Relaxed point defects in GaIn3As4 (P-43m)

Each is one defect in a periodic cell, named by the atoms that it adds and removes. Nearby atoms may have rearranged, and its site needn't be the most stable one. Unless it was free, the lattice is the bulk crystal's, which may come from another functional.

One As vacancy (As23Ga6In18, charge +3), relaxed in r2SCAN:
47
Lattice="-5.9987 -5.9987 5.9987 -5.9987 5.9987 5.9987 -5.9987 0 -11.9974" pbc="T T T"
As -7.457 1.393 -7.44
In -8.677 -2.688 -6.281
Ga -12 0.031 -5.994
Ga -5.946 0.059 -5.971
In -9.03 2.967 -5.979
As -10.551 1.406 -4.557
As -4.545 1.472 -4.556
As -7.361 -1.383 -4.51
In -8.978 0.03 -2.996
In -3.036 -0.027 -3.032
In -11.969 2.971 -3.039
In -12.271 -2.685 -2.69
As -13.416 1.394 -1.456
As -10.489 -1.383 -1.376
As -4.56 -1.431 -1.434
As -7.43 1.449 -1.445
As -10.602 4.56 -1.438
In -8.973 -3.003 0.043
Ga -6.017 -0.015 -0.021
In -8.982 2.992 0.003
Ga -11.939 0.062 0.053
As -13.418 -1.442 1.381
As -7.421 -1.436 1.445
As -4.604 1.426 1.42
As -7.444 4.57 1.431
As -1.484 -1.475 1.469
As -10.511 1.45 1.47
In -11.984 -2.999 3.008
In -5.994 -3.033 2.954
In -8.975 -0.028 3.018
In -3.067 0.016 2.964
In -11.936 2.992 3.001
In -6.04 2.972 2.964
In -14.692 -0.266 3.29
As -7.479 -4.541 4.52
As -4.541 4.52 4.523
As -4.616 -1.452 4.557
As -10.555 -1.439 4.561
As -7.435 1.432 4.565
As -13.369 1.488 4.613
Ga -6.35 5.657 5.655
In -9.057 -3.038 6.001
Ga -11.968 -0.027 6.023
In -9.025 2.969 5.969
As -7.453 -1.449 7.384
As -10.556 1.43 7.425
In -9.025 0.009 8.959

One As vacancy (As23Ga6In18, charge -3), relaxed in r2SCAN:
47
Lattice="-5.9987 -5.9987 5.9987 -5.9987 5.9987 5.9987 -5.9987 0 -11.9974" pbc="T T T"
As -7.35 -1.303 -10.611
In -8.991 -0.12 -8.907
As -7.51 1.449 -7.389
As -10.483 -1.629 -7.293
Ga -11.957 -0.109 -5.959
Ga -6.093 -0.053 -6.008
In -9.04 3.077 -5.997
Ga -11.766 -5.436 -5.805
In -9.206 -3.639 -5.751
As -7.531 -1.598 -4.65
As -10.552 1.434 -4.554
As -4.641 1.461 -4.581
As -13.289 -1.634 -4.488
In -11.734 -3.604 -3.178
In -6.015 -2.977 -2.998
In -14.886 -0.123 -2.99
In -9.009 -0.109 -3.031
In -3.036 0.031 -3.046
In -11.984 3.078 -3.031
As -10.514 4.733 -1.562
As -10.627 -1.569 -1.523
As -13.37 1.443 -1.496
As -7.465 1.433 -1.485
As -4.536 -1.435 -1.438
Ga -11.996 -0.058 -0.072
In -9.034 3.064 -0.094
In -9.004 -2.977 -0.009
Ga -5.986 0.043 -0.012
As -7.423 -1.404 1.436
As -10.56 1.458 1.39
As -7.437 4.54 1.436
As -13.57 -1.268 1.483
As -4.529 1.415 1.483
In -15.24 0.628 2.779
In -5.983 -2.984 3.009
In -12.088 -2.912 2.951
In -8.998 0.045 2.997
In -5.954 3.017 3.049
As -7.479 -4.539 4.495
As -10.572 -1.425 4.565
As -7.394 1.407 4.604
As -13.415 1.453 4.589
In -8.972 -2.996 5.989
Ga -11.979 0.031 6.027
In -8.926 3.036 6.052
As -10.477 1.422 7.472
As -10.621 -1.318 10.622

One As vacancy (As23Ga6In18, charge +1), relaxed in r2SCAN:
47
Lattice="-5.9987 -5.9987 5.9987 -5.9987 5.9987 5.9987 -5.9987 0 -11.9974" pbc="T T T"
In -9.011 -0.036 -8.909
As -7.382 1.461 -7.483
As -10.52 -1.55 -7.297
Ga -11.989 -0.027 -5.979
Ga -6.004 -0.006 -6.043
In -8.966 3.002 -5.967
In -9.049 -3.15 -5.69
As -10.548 1.427 -4.55
As -4.627 1.498 -4.584
As -13.337 -1.53 -4.529
As -7.402 -1.441 -4.535
In -3.08 0.021 -3.057
In -11.731 -3.088 -3.038
In -14.919 -0.014 -2.995
In -8.95 0.021 -2.992
In -11.956 3.009 -2.964
As -10.516 4.713 -1.563
As -10.478 -1.427 -1.413
As -4.539 -1.433 -1.428
As -13.462 1.468 -1.372
As -7.415 1.469 -1.433
In -8.997 3.076 -0.074
In -8.941 -3.012 0.031
Ga -12.006 -0.015 -0.017
Ga -5.997 -0.005 0.001
As -10.535 1.469 1.383
As -7.457 4.583 1.437
As -7.395 -1.449 1.471
As -13.522 -1.312 1.463
As -4.555 1.395 1.477
In -15.158 0.416 2.786
In -5.933 -3.012 3.014
In -12.044 -2.916 3.006
In -8.989 0.019 2.971
In -11.95 2.996 3.013
In -6.035 2.973 2.971
As -7.488 -4.54 4.517
As -13.426 1.45 4.543
As -4.531 4.527 4.529
As -10.528 -1.432 4.562
As -7.426 1.414 4.575
Ga -6.346 5.663 5.673
In -9.013 -3.012 6.049
Ga -12.005 -0.022 5.977
In -9.029 2.944 5.994
As -10.55 1.381 7.451
As -7.487 4.51 7.481

One As vacancy (As23Ga6In18, charge -1), relaxed in r2SCAN:
47
Lattice="-5.9987 -5.9987 5.9987 -5.9987 5.9987 5.9987 -5.9987 0 -11.9974" pbc="T T T"
In -9.087 -0.136 -8.808
As -7.471 1.455 -7.479
As -10.52 -1.676 -7.164
Ga -5.966 0.027 -6.109
In -9.024 3.056 -6.024
Ga -12.002 -0.072 -5.928
Ga -12.22 -5.678 -5.642
In -8.89 -3.359 -5.581
As -7.334 -1.429 -4.607
As -10.536 1.434 -4.561
As -4.561 1.477 -4.603
As -13.453 -1.495 -4.494
In -12.005 -3.562 -3.525
In -8.977 -0.08 -3.035
In -3.03 0.02 -3.021
In -11.938 3.054 -2.995
In -14.993 -0.035 -2.889
As -10.605 -1.691 -1.712
As -10.433 4.794 -1.675
As -7.445 1.427 -1.462
As -4.53 -1.419 -1.405
As -13.361 1.446 -1.435
As -16.68 -1.235 -1.215
Ga -11.922 -0.136 -0.17
In -8.98 -2.978 -0.075
In -8.998 3.103 -0.12
Ga -5.997 0.041 0.049
As -10.527 1.438 1.31
As -7.416 -1.456 1.449
As -13.411 -1.401 1.38
As -7.44 4.569 1.447
As -1.537 -1.462 1.526
As -4.562 1.441 1.566
In -14.922 0.462 2.598
In -12.023 -2.983 2.973
In -8.986 0.035 2.956
In -11.918 3.015 2.981
In -5.987 -3.013 3.07
In -5.996 3.09 3.113
As -10.588 -1.402 4.535
As -13.375 1.466 4.539
As -7.539 -4.518 4.572
As -7.414 1.408 4.596
In -9.073 -2.955 6.022
Ga -12.002 0.02 6.008
In -9.002 2.964 6.024
As -10.547 1.41 7.488

One As vacancy (As23Ga6In18, charge -2, atomic moments summing to 0.6 μB), relaxed in r2SCAN:
47
Lattice="-5.9987 -5.9987 5.9987 -5.9987 5.9987 5.9987 -5.9987 0 -11.9974" pbc="T T T"
In -9.048 -0.134 -8.847
As -7.48 1.458 -7.454
As -10.511 -1.659 -7.215
Ga -6.017 0.009 -6.074
In -9.024 3.06 -6.016
Ga -11.991 -0.094 -5.927
Ga -12.049 -5.619 -5.717
In -8.969 -3.422 -5.652
As -7.401 -1.471 -4.612
As -10.54 1.436 -4.559
As -4.598 1.482 -4.599
As -13.36 -1.581 -4.471
In -11.817 -3.636 -3.401
In -8.994 -0.08 -3.018
In -3.045 0.026 -3.037
In -11.964 3.064 -3.02
In -14.946 -0.082 -2.938
As -10.614 -1.629 -1.618
As -10.473 4.772 -1.633
As -13.359 1.441 -1.468
As -7.45 1.438 -1.466
As -4.538 -1.425 -1.418
As -16.654 -1.281 -1.291
Ga -11.948 -0.101 -0.121
In -9.019 3.092 -0.112
In -8.986 -2.968 -0.045
Ga -5.993 0.042 0.026
As -10.542 1.452 1.347
As -13.495 -1.328 1.43
As -7.446 4.557 1.443
As -7.415 -1.433 1.451
As -1.48 -1.411 1.459
As -4.548 1.426 1.531
In -15.085 0.56 2.658
In -12.055 -2.941 2.962
In -8.992 0.042 2.975
In -11.96 3.017 2.992
In -5.989 -3.012 3.05
In -5.978 3.054 3.081
As -7.529 -4.531 4.534
As -10.578 -1.413 4.551
As -7.405 1.404 4.604
As -13.402 1.461 4.556
In -9.023 -2.969 6.018
Ga -12.002 0.02 6.011
In -8.985 2.982 6.032
As -10.525 1.406 7.481

One As vacancy (As23Ga6In18, charge -4, atomic moments summing to 0.6 μB), relaxed in r2SCAN:
47
Lattice="-5.9987 -5.9987 5.9987 -5.9987 5.9987 5.9987 -5.9987 0 -11.9974" pbc="T T T"
As -7.352 -1.346 -10.601
In -8.962 -0.082 -8.93
As -7.416 1.471 -7.458
As -10.494 -1.542 -7.339
Ga -11.978 -0.06 -5.99
Ga -6.081 -0.051 -6.011
In -8.987 3.023 -6.03
Ga -11.655 -5.519 -5.712
In -9.335 -3.541 -5.666
As -7.534 -1.558 -4.639
As -10.556 1.449 -4.558
As -4.596 1.439 -4.578
As -13.318 -1.556 -4.509
In -11.644 -3.51 -3.315
In -6.048 -2.973 -2.992
In -14.899 -0.087 -2.978
In -9.02 -0.086 -3.019
In -2.993 0.041 -3.01
In -12.022 3.027 -2.991
As -10.64 -1.53 -1.508
As -7.455 1.439 -1.469
As -10.531 4.662 -1.52
As -16.585 -1.367 -1.389
As -4.543 -1.438 -1.439
As -13.442 1.467 -1.415
Ga -12.015 -0.046 -0.055
In -9.041 3.036 -0.059
In -9.007 -2.981 -0.04
Ga -5.985 0.037 -0.011
As -7.432 -1.412 1.429
As -10.578 1.455 1.419
As -7.435 4.537 1.439
As -13.536 -1.331 1.48
As -4.518 1.423 1.454
In -15.314 0.474 2.708
In -12.05 -2.945 2.946
In -5.991 -2.972 3.027
In -9.004 0.038 2.996
In -5.933 3.018 3.027
As -13.466 1.408 4.538
As -7.416 -4.566 4.561
As -10.571 -1.426 4.565
As -7.419 1.444 4.575
In -8.952 -2.98 5.982
Ga -12.005 0.044 6.012
In -8.954 3.032 6.068
As -10.516 1.424 7.477

One Ga vacancy (As24Ga5In18, charge -3), loosely relaxed in r2SCAN:
47
Lattice="-5.9987 -5.9987 5.9987 -5.9987 5.9987 5.9987 -5.9987 0 -11.9974" pbc="T T T"
In -8.928 -0.126 -9.065
As -7.442 1.436 -7.471
As -10.549 -1.452 -7.441
In -9.064 3.034 -6.123
Ga -6.006 0.008 -6.029
In -9.069 -3.065 -5.915
As -10.697 -4.694 -4.687
As -13.272 4.685 -4.713
As -7.435 -1.441 -4.567
As -4.557 1.438 -4.561
As -10.561 1.462 -4.563
In -11.915 -3.054 -3.067
In -12.112 3.033 -3.053
In -5.982 -2.972 -2.979
In -9.008 0.01 -3.016
In -2.926 0.094 -2.946
As -10.566 4.555 -1.47
As -10.571 -1.427 -1.439
As -4.511 -1.438 -1.43
As -13.468 1.431 -1.441
As -7.434 1.446 -1.443
In -8.995 -2.985 -0.003
Ga -12.033 0.009 0.002
Ga -5.96 0.009 -0.002
In -8.998 3.028 -0.004
As -13.481 -1.44 1.427
As -7.418 -1.43 1.437
As -10.557 1.446 1.439
As -4.52 1.432 1.436
As -7.428 4.552 1.466
In -15.063 0.094 2.94
In -12.008 -2.973 2.976
In -8.983 0.009 3.01
In -5.878 3.033 3.046
In -6.069 -3.057 3.061
As -10.553 -1.441 4.563
As -13.433 1.437 4.557
As -7.426 1.46 4.556
As -7.288 -4.698 4.682
As -4.722 4.69 4.707
In -8.917 -3.068 5.906
Ga -11.987 0.005 6.026
Ga -5.996 -0.01 5.998
In -8.927 3.032 6.11
As -7.441 -1.454 7.438
As -10.545 1.435 7.462
In -9.062 -0.125 9.059

One Ga vacancy (As24Ga5In18, charge -2, atomic moments summing to 0.6 μB), relaxed in r2SCAN:
47
Lattice="-5.9987 -5.9987 5.9987 -5.9987 5.9987 5.9987 -5.9987 0 -11.9974" pbc="T T T"
As -7.333 -1.318 -10.645
As -7.458 1.432 -7.464
In -9.05 3.057 -6.111
In -9.046 -3.063 -5.965
Ga -6.013 0.001 -6.038
As -10.635 -4.675 -4.636
As -7.443 -1.45 -4.577
As -4.571 1.43 -4.576
As -10.556 1.472 -4.578
In -11.941 -3.064 -3.049
In -5.99 -2.983 -2.985
In -9.013 0.004 -3.022
In -2.956 0.087 -2.971
In -12.057 3.038 -3.041
As -13.457 1.427 -1.46
As -7.436 1.438 -1.451
As -10.552 4.557 -1.462
As -10.575 -1.433 -1.445
As -4.524 -1.434 -1.446
In -8.998 -2.985 -0.002
Ga -12.018 0.01 0.005
Ga -5.969 0.009 -0.005
In -8.989 3.017 -0.001
As -13.465 -1.44 1.433
As -7.415 -1.434 1.437
As -10.549 1.442 1.446
As -4.536 1.44 1.443
As -7.431 4.563 1.466
In -6.069 -3.077 3.047
In -11.997 -2.98 2.98
In -2.974 -0.1 2.966
In -8.974 0.006 3.016
In -15.025 0.072 2.967
In -5.9 3.056 3.041
As -4.58 -1.471 4.563
As -10.551 -1.439 4.571
As -13.426 1.434 4.569
As -7.418 1.477 4.563
As -7.348 -4.69 4.652
In -8.938 -3.065 5.927
Ga -11.981 0.006 6.03
Ga -5.997 0.001 5.998
In -8.943 3.045 6.08
As -7.424 -1.468 7.419
As -10.533 1.43 7.467
In -9.032 -0.131 9.033
As -10.682 -1.292 10.683

One In vacancy (As24Ga6In17, charge -3), loosely relaxed in r2SCAN:
47
Lattice="-5.9987 -5.9987 5.9987 -5.9987 5.9987 5.9987 -5.9987 0 -11.9974" pbc="T T T"
In -8.885 0.065 -8.895
As -7.173 1.62 -7.634
As -10.535 -1.417 -7.432
Ga -6.099 0.046 -6.054
In -8.885 2.894 -6.081
In -9.111 -3.102 -5.92
Ga -12.054 -0.054 -5.933
As -7.497 -1.437 -4.571
As -10.536 1.444 -4.577
As -4.57 1.444 -4.577
As -10.823 -4.377 -4.366
As -13.177 -1.619 -4.385
In -14.873 -0.095 -3.079
In -6.043 -2.988 -3.016
In -3 0.032 -3.002
In -11.997 2.992 -2.999
In -6.02 3.008 -3.012
In -9.117 -0.094 -2.924
As -10.815 -1.613 -1.613
As -16.495 -1.436 -1.429
As -4.566 -1.433 -1.444
As -13.459 1.443 -1.421
As -7.458 1.416 -1.448
As -10.561 4.576 -1.435
In -9.108 -2.906 -0.093
Ga -11.942 -0.054 -0.066
Ga -5.986 0.03 0.023
In -9.003 3.004 -0.011
Ga -17.894 0.046 0.053
As -13.459 -1.418 1.431
As -7.446 -1.449 1.418
As -1.433 -1.426 1.432
As -10.563 1.444 1.439
As -7.43 4.563 1.444
As -4.502 1.446 1.453
In -15.106 0.069 2.891
In -5.976 -2.993 3.011
In -8.997 0.002 2.999
In -5.952 3.011 3.017
As -13.493 1.446 4.547
As -7.426 -4.558 4.575
As -10.548 -1.449 4.581
As -7.43 1.443 4.561
Ga -12.01 0.029 5.976
In -8.994 3.003 6.007
In -8.886 -2.91 6.088
As -10.537 1.415 7.447

One In vacancy (As24Ga6In17, charge -2, atomic moments summing to 0.5 μB), loosely relaxed in r2SCAN:
47
Lattice="-5.9987 -5.9987 5.9987 -5.9987 5.9987 5.9987 -5.9987 0 -11.9974" pbc="T T T"
In -8.865 0.07 -8.914
As -7.153 1.623 -7.618
As -10.525 -1.412 -7.448
In -8.873 2.905 -6.078
Ga -12.006 -0.032 -5.955
Ga -6.086 0.039 -6.05
In -9.125 -3.097 -5.921
As -7.493 -1.447 -4.587
As -4.583 1.435 -4.563
As -10.531 1.462 -4.584
As -10.842 -4.373 -4.371
As -13.174 -1.566 -4.401
In -6.041 -2.993 -3.02
In -14.889 -0.083 -3.048
In -9.103 -0.08 -2.974
In -2.997 0.026 -2.999
In -11.997 3.001 -2.998
In -6.016 3.011 -2.994
As -10.809 -1.557 -1.586
As -16.495 -1.441 -1.417
As -4.57 -1.438 -1.448
As -7.467 1.407 -1.448
As -13.471 1.462 -1.422
As -10.561 4.57 -1.427
In -9.112 -2.965 -0.093
Ga -12.007 -0.029 -0.043
Ga -5.991 0.018 0.015
In -8.999 2.999 -0.007
Ga -17.899 0.042 0.052
As -7.467 -1.454 1.401
As -1.431 -1.429 1.424
As -10.568 1.431 1.429
As -7.427 4.557 1.448
As -13.469 -1.417 1.454
As -4.512 1.436 1.459
In -15.127 0.07 2.905
In -5.976 -2.987 2.997
In -8.997 0 2.998
In -5.951 3.01 3.02
As -13.482 1.432 4.536
As -7.411 -4.562 4.567
As -10.53 -1.451 4.596
As -7.427 1.435 4.564
Ga -12.005 0.017 5.984
In -8.997 2.999 6.002
In -8.878 -2.956 6.092
As -10.535 1.412 7.444

One interstitial As atom (As25Ga6In18, charge +1), relaxed in r2SCAN:
49
Lattice="-5.9987 -5.9987 5.9987 -5.9987 5.9987 5.9987 -5.9987 0 -11.9974" pbc="T T T"
In -8.819 0.07 -9.158
As -10.478 -1.25 -7.511
As -7.295 1.432 -7.484
In -8.884 -2.761 -6.11
Ga -5.891 0.049 -5.978
In -8.905 2.857 -6.014
Ga -12.061 5.012 -5.933
As -7.348 -1.341 -4.553
As -10.517 1.4 -4.552
As -10.406 -4.129 -4.479
As -4.483 1.482 -4.519
In -5.982 -2.949 -2.996
In -8.939 0.023 -2.977
In -11.962 -2.754 -2.855
In -2.932 0.02 -2.941
In -11.905 2.806 -2.842
As -7.512 -4.505 -1.506
As -10.545 4.586 -1.469
As -4.528 -1.421 -1.426
As -7.406 1.5 -1.449
As -10.517 -1.278 -1.319
As -13.474 1.404 -1.325
Ga -5.982 0.045 -0.059
In -8.992 -2.955 -0.006
In -9.002 3.024 -0.021
Ga -12.021 0.034 0.119
As -4.489 1.447 1.323
As -13.47 -1.465 1.428
As -7.421 -1.36 1.363
As -10.565 1.507 1.449
As -7.454 4.551 1.454
In -5.864 -2.773 2.894
In -15.045 0.021 2.913
In -8.995 0.026 2.935
In -5.996 2.886 2.89
In -11.986 -2.965 2.989
As -7.508 -4.136 4.41
As -4.447 4.327 4.446
As -10.669 -1.272 4.496
As -7.431 1.408 4.516
In -9.156 2.783 5.913
In -9.141 -2.75 5.956
Ga -12.153 0.033 5.968
Ga -6.003 0.023 6.004
As -6.608 -4.766 6.607
As -7.463 -1.354 7.461
As -10.7 1.38 7.454
As -7.623 4.033 7.62
In -9.029 0.086 9.017

One interstitial As atom (As25Ga6In18, charge -1), loosely relaxed in r2SCAN:
49
Lattice="-5.9987 -5.9987 5.9987 -5.9987 5.9987 5.9987 -5.9987 0 -11.9974" pbc="T T T"
As -7.449 1.41 -7.514
In -9.068 -2.977 -6.089
Ga -5.992 0.069 -6.02
In -8.993 2.945 -6.038
As -11.482 -4.102 -5.42
As -7.442 -1.359 -4.665
As -10.588 1.454 -4.573
As -9.654 -3.869 -3.61
In -3.13 -0.063 -3.137
In -6.179 -2.988 -3.004
In -9.035 -0.026 -3.041
In -12.082 2.945 -3.002
In -6.002 2.996 -3.002
In -12.046 -2.92 -2.925
As -4.643 -1.46 -1.495
As -7.47 1.426 -1.484
As -10.62 -1.308 -1.358
As -13.493 1.41 -1.395
As -10.64 4.499 -1.428
In -8.989 -2.967 -0.084
Ga -6.014 0.009 -0.049
In -9.037 2.952 -0.024
Ga -11.999 0.088 0.096
As -4.56 1.466 1.324
As -10.57 -4.492 1.357
As -13.443 -1.471 1.412
As -7.454 -1.411 1.398
As -7.464 4.514 1.398
As -10.604 1.508 1.52
In -3.026 0.029 2.872
In -6.029 2.927 2.925
In -6.066 -2.978 3.013
In -9.039 -0.018 2.971
In -14.934 -0.186 3.123
As -7.552 -4.669 4.39
As -4.583 -1.337 4.469
As -7.48 1.429 4.519
As -4.552 4.44 4.458
As -10.548 -1.454 4.566
As -13.382 1.343 4.66
Ga -6.114 5.759 5.823
In -8.906 -3.019 5.934
In -9.088 2.952 5.937
Ga -6.022 0.036 5.967
Ga -11.937 -0.03 6.069
As -7.461 -1.372 7.431
As -7.519 4.455 7.391
As -10.589 1.465 7.483
In -9.036 0.018 8.99

One interstitial As atom (As25Ga6In18, charge -3), relaxed in r2SCAN:
49
Lattice="-5.9987 -5.9987 5.9987 -5.9987 5.9987 5.9987 -5.9987 0 -11.9974" pbc="T T T"
In -8.938 -0.045 -8.965
As -7.364 1.597 -7.617
As -10.557 -1.435 -7.383
Ga -5.856 0.258 -6.201
Ga -12.003 0.037 -5.99
In -8.941 2.988 -5.991
In -9.028 -2.974 -5.809
As -10.829 -4.856 -4.878
As -7.191 -1.14 -4.854
As -13.357 -1.434 -4.541
As -10.517 1.418 -4.546
As -8.926 -3.108 -3.113
In -11.721 -2.987 -3.136
In -8.932 -0.179 -3.062
In -3.125 -0.039 -3.127
In -6.229 -2.95 -2.996
In -11.971 3.002 -2.993
In -14.89 -0.04 -2.867
As -4.651 -1.45 -1.469
As -7.452 1.414 -1.465
As -10.482 4.648 -1.539
As -10.668 -1.241 -1.279
As -13.453 1.537 -1.34
In -8.855 -2.973 -0.213
Ga -5.983 0.037 -0.002
In -9.041 2.996 -0.043
Ga -12.034 0.135 0.119
As -10.463 -4.399 1.325
As -7.407 -1.425 1.419
As -4.488 1.389 1.437
As -13.459 -1.378 1.484
As -10.602 1.546 1.546
As -7.449 4.408 1.522
In -14.981 0.203 2.947
In -11.997 -2.998 2.986
In -5.996 -3.013 3.024
In -9.052 -0.044 2.984
In -5.991 2.843 3.008
As -7.529 -4.659 4.433
As -4.575 4.433 4.506
As -10.496 -1.542 4.624
As -7.502 1.388 4.572
As -13.164 1.175 4.817
Ga -6.214 5.77 5.819
In -8.882 -3.06 6.017
In -9.154 2.903 5.975
Ga -11.876 -0.201 6.228
As -7.552 4.404 7.394
As -10.504 1.335 7.584

One interstitial As atom (As25Ga6In18, charge +2, atomic moments summing to 0.5 μB), loosely relaxed in r2SCAN:
49
Lattice="-5.9987 -5.9987 5.9987 -5.9987 5.9987 5.9987 -5.9987 0 -11.9974" pbc="T T T"
As -10.548 -1.46 -7.444
As -7.454 1.405 -7.416
In -8.916 -3.009 -6.003
Ga -5.999 -0.015 -5.995
Ga -11.957 0.075 -6.035
In -8.972 2.986 -5.979
As -13.441 -1.355 -4.55
As -10.529 1.442 -4.56
As -4.576 1.444 -4.593
As -10.483 -4.63 -4.511
As -7.413 -1.442 -4.546
In -3.119 -0.128 -3.123
In -8.966 0.007 -3.02
In -11.976 2.979 -3.02
In -5.998 2.986 -3.012
In -15.096 0.073 -2.892
In -11.959 -2.99 -2.793
As -7.429 1.444 -1.454
As -4.573 -1.464 -1.428
As -10.493 -1.383 -1.394
As -13.387 1.415 -1.448
As -10.586 4.532 -1.424
In -8.983 -3.015 0.005
Ga -11.967 0.012 0.025
Ga -6.016 -0.008 -0.033
In -8.992 2.983 -0.015
As -13.414 -1.438 1.422
As -7.436 -1.434 1.41
As -10.539 1.449 1.444
As -4.598 1.391 1.447
As -7.413 4.55 1.406
In -5.991 -2.996 2.919
In -8.967 0.008 2.966
In -2.991 -0.003 2.985
In -11.988 2.981 2.994
In -6.021 2.979 2.971
In -14.886 -0.128 3.127
As -7.479 -4.633 4.475
As -10.586 -1.388 4.492
As -7.436 1.443 4.537
As -4.55 4.478 4.546
As -13.415 1.445 4.576
In -9.201 -3.011 5.961
Ga -11.989 0 5.988
In -8.982 2.987 5.975
Ga -6 5.837 5.999
As -6.296 -3.277 6.297
As -10.536 1.426 7.408
As -7.456 4.515 7.456

One interstitial As atom (As25Ga6In18, charge -2, atomic moments summing to 0.6 μB), loosely relaxed in r2SCAN:
49
Lattice="-5.9987 -5.9987 5.9987 -5.9987 5.9987 5.9987 -5.9987 0 -11.9974" pbc="T T T"
In -8.942 -0.043 -8.969
As -7.363 1.582 -7.601
As -10.563 -1.429 -7.395
Ga -5.853 0.277 -6.17
In -8.945 2.984 -6.004
In -9.011 -2.957 -5.867
As -10.799 -4.803 -4.845
As -7.212 -1.158 -4.829
As -10.528 1.433 -4.555
As -13.372 -1.429 -4.544
As -8.893 -3.091 -3.161
In -11.75 -2.96 -3.117
In -8.938 -0.099 -3.057
In -3.084 -0.031 -3.086
In -6.172 -2.936 -3.022
In -11.983 2.992 -2.984
In -14.931 -0.034 -2.906
As -4.638 -1.441 -1.461
As -7.441 1.427 -1.454
As -10.51 4.635 -1.507
As -13.466 1.513 -1.36
As -10.655 -1.248 -1.302
In -8.867 -2.95 -0.198
Ga -5.981 0.031 0.012
In -9.043 2.989 -0.034
Ga -12.04 0.133 0.102
As -10.443 -4.409 1.346
As -7.407 -1.428 1.428
As -4.49 1.394 1.439
As -13.444 -1.404 1.468
As -10.599 1.522 1.528
As -7.462 4.4 1.531
In -14.982 0.137 2.944
In -11.982 -3.004 2.988
In -5.995 -3.024 3.024
In -9.047 -0.047 2.989
In -5.989 2.843 3.013
As -7.478 -4.664 4.493
As -4.572 4.437 4.509
As -10.5 -1.541 4.617
As -7.497 1.387 4.571
As -13.191 1.22 4.768
Ga -6.178 5.731 5.882
In -8.888 -3.059 6.018
Ga -6.011 0.031 6.008
In -9.151 2.897 5.967
Ga -11.933 -0.232 6.188
As -7.561 4.389 7.414
As -10.552 1.331 7.53

One interstitial In atom (As24Ga6In19, charge +3), relaxed in r2SCAN:
49
Lattice="-5.9987 -5.9987 5.9987 -5.9987 5.9987 5.9987 -5.9987 0 -11.9974" pbc="T T T"
As -7.409 1.379 -7.48
In -8.996 -2.817 -6.005
Ga -5.994 0.009 -5.976
In -8.996 2.82 -6.006
As -4.551 1.443 -4.578
As -10.614 -4.523 -4.52
As -7.396 -1.414 -4.527
As -10.585 1.383 -4.525
In -11.921 3.12 -3.12
In -8.962 0.004 -2.987
In -3.028 -0.019 -3.004
In -12.072 -2.877 -2.881
In -5.892 2.889 -2.878
As -13.38 1.469 -1.483
As -10.487 -1.438 -1.424
As -4.574 -1.435 -1.448
As -7.446 1.421 -1.405
As -10.587 4.519 -1.38
In -8.965 -3.002 0.036
In -14.998 0.008 0.002
Ga -11.833 0.022 0.014
Ga -5.998 -0.026 -0.003
Ga -0.163 0.025 -0.016
In -8.97 2.991 0.02
As -7.421 -1.436 1.442
As -1.506 -1.442 1.417
As -4.55 1.423 1.398
As -7.443 4.593 1.433
As -13.381 -1.473 1.465
As -10.512 1.463 1.48
In -6.103 2.888 2.874
In -6.014 -3.003 2.987
In -8.969 -0.019 2.996
In -3.034 0.003 2.976
In -11.979 2.994 3.006
In -14.996 -0.007 3.183
As -7.481 -4.537 4.513
As -4.598 -1.412 4.52
As -4.607 4.529 4.523
As -10.551 -1.404 4.562
As -7.442 1.439 4.572
As -13.403 1.47 4.588
In -9.024 -3.006 5.971
Ga -11.997 -0.002 5.997
Ga -6.001 0.008 5.972
In -9.029 2.996 5.953
As -7.407 -1.479 7.374
As -10.588 1.472 7.404
In -8.998 -0.007 8.807

In in place of one As atom (As23Ga6In19, charge -2), loosely relaxed in r2SCAN:
48
Lattice="-5.9987 -5.9987 5.9987 -5.9987 5.9987 5.9987 -5.9987 0 -11.9974" pbc="T T T"
As -7.444 1.467 -7.439
In -8.993 -2.948 -5.999
Ga -5.986 0.025 -6.03
In -8.992 2.993 -5.998
In -10.573 -4.582 -4.585
As -7.401 -1.386 -4.582
As -10.558 1.444 -4.567
As -4.534 1.443 -4.599
In -6.037 -2.984 -2.991
In -11.97 -2.947 -2.992
In -15 0.025 -2.951
In -9.008 -0.013 -3.009
In -3.011 -0.007 -3.043
In -11.987 2.998 -3.006
As -4.558 -1.446 -1.451
As -10.577 -1.378 -1.39
As -7.434 1.436 -1.447
As -13.405 1.47 -1.434
As -10.543 4.514 -1.399
In -8.984 -2.979 -0.03
Ga -12.014 0.023 0.04
Ga -5.992 -0.004 -0.024
In -9.02 2.95 0.023
As -7.431 -1.422 1.433
As -4.535 1.432 1.374
As -7.438 4.519 1.432
As -13.408 -1.473 1.467
As -10.576 1.436 1.495
In -11.964 -3.024 2.985
In -6 -2.969 3.027
In -14.989 -0.016 3.028
In -9.002 -0.012 3.012
In -2.963 0.026 2.955
In -5.973 2.947 2.954
As -7.47 -4.582 4.509
As -4.536 -1.363 4.514
As -7.446 1.446 4.548
As -4.577 4.496 4.51
As -10.559 -1.445 4.573
As -13.406 1.413 4.595
In -8.952 -2.982 5.987
Ga -11.991 -0.002 6.033
Ga -6.002 0.007 5.99
In -9.041 2.957 6.012
Ga -6.023 5.945 5.954
As -7.472 4.503 7.403
As -7.465 -1.376 7.456
As -10.585 1.431 7.48
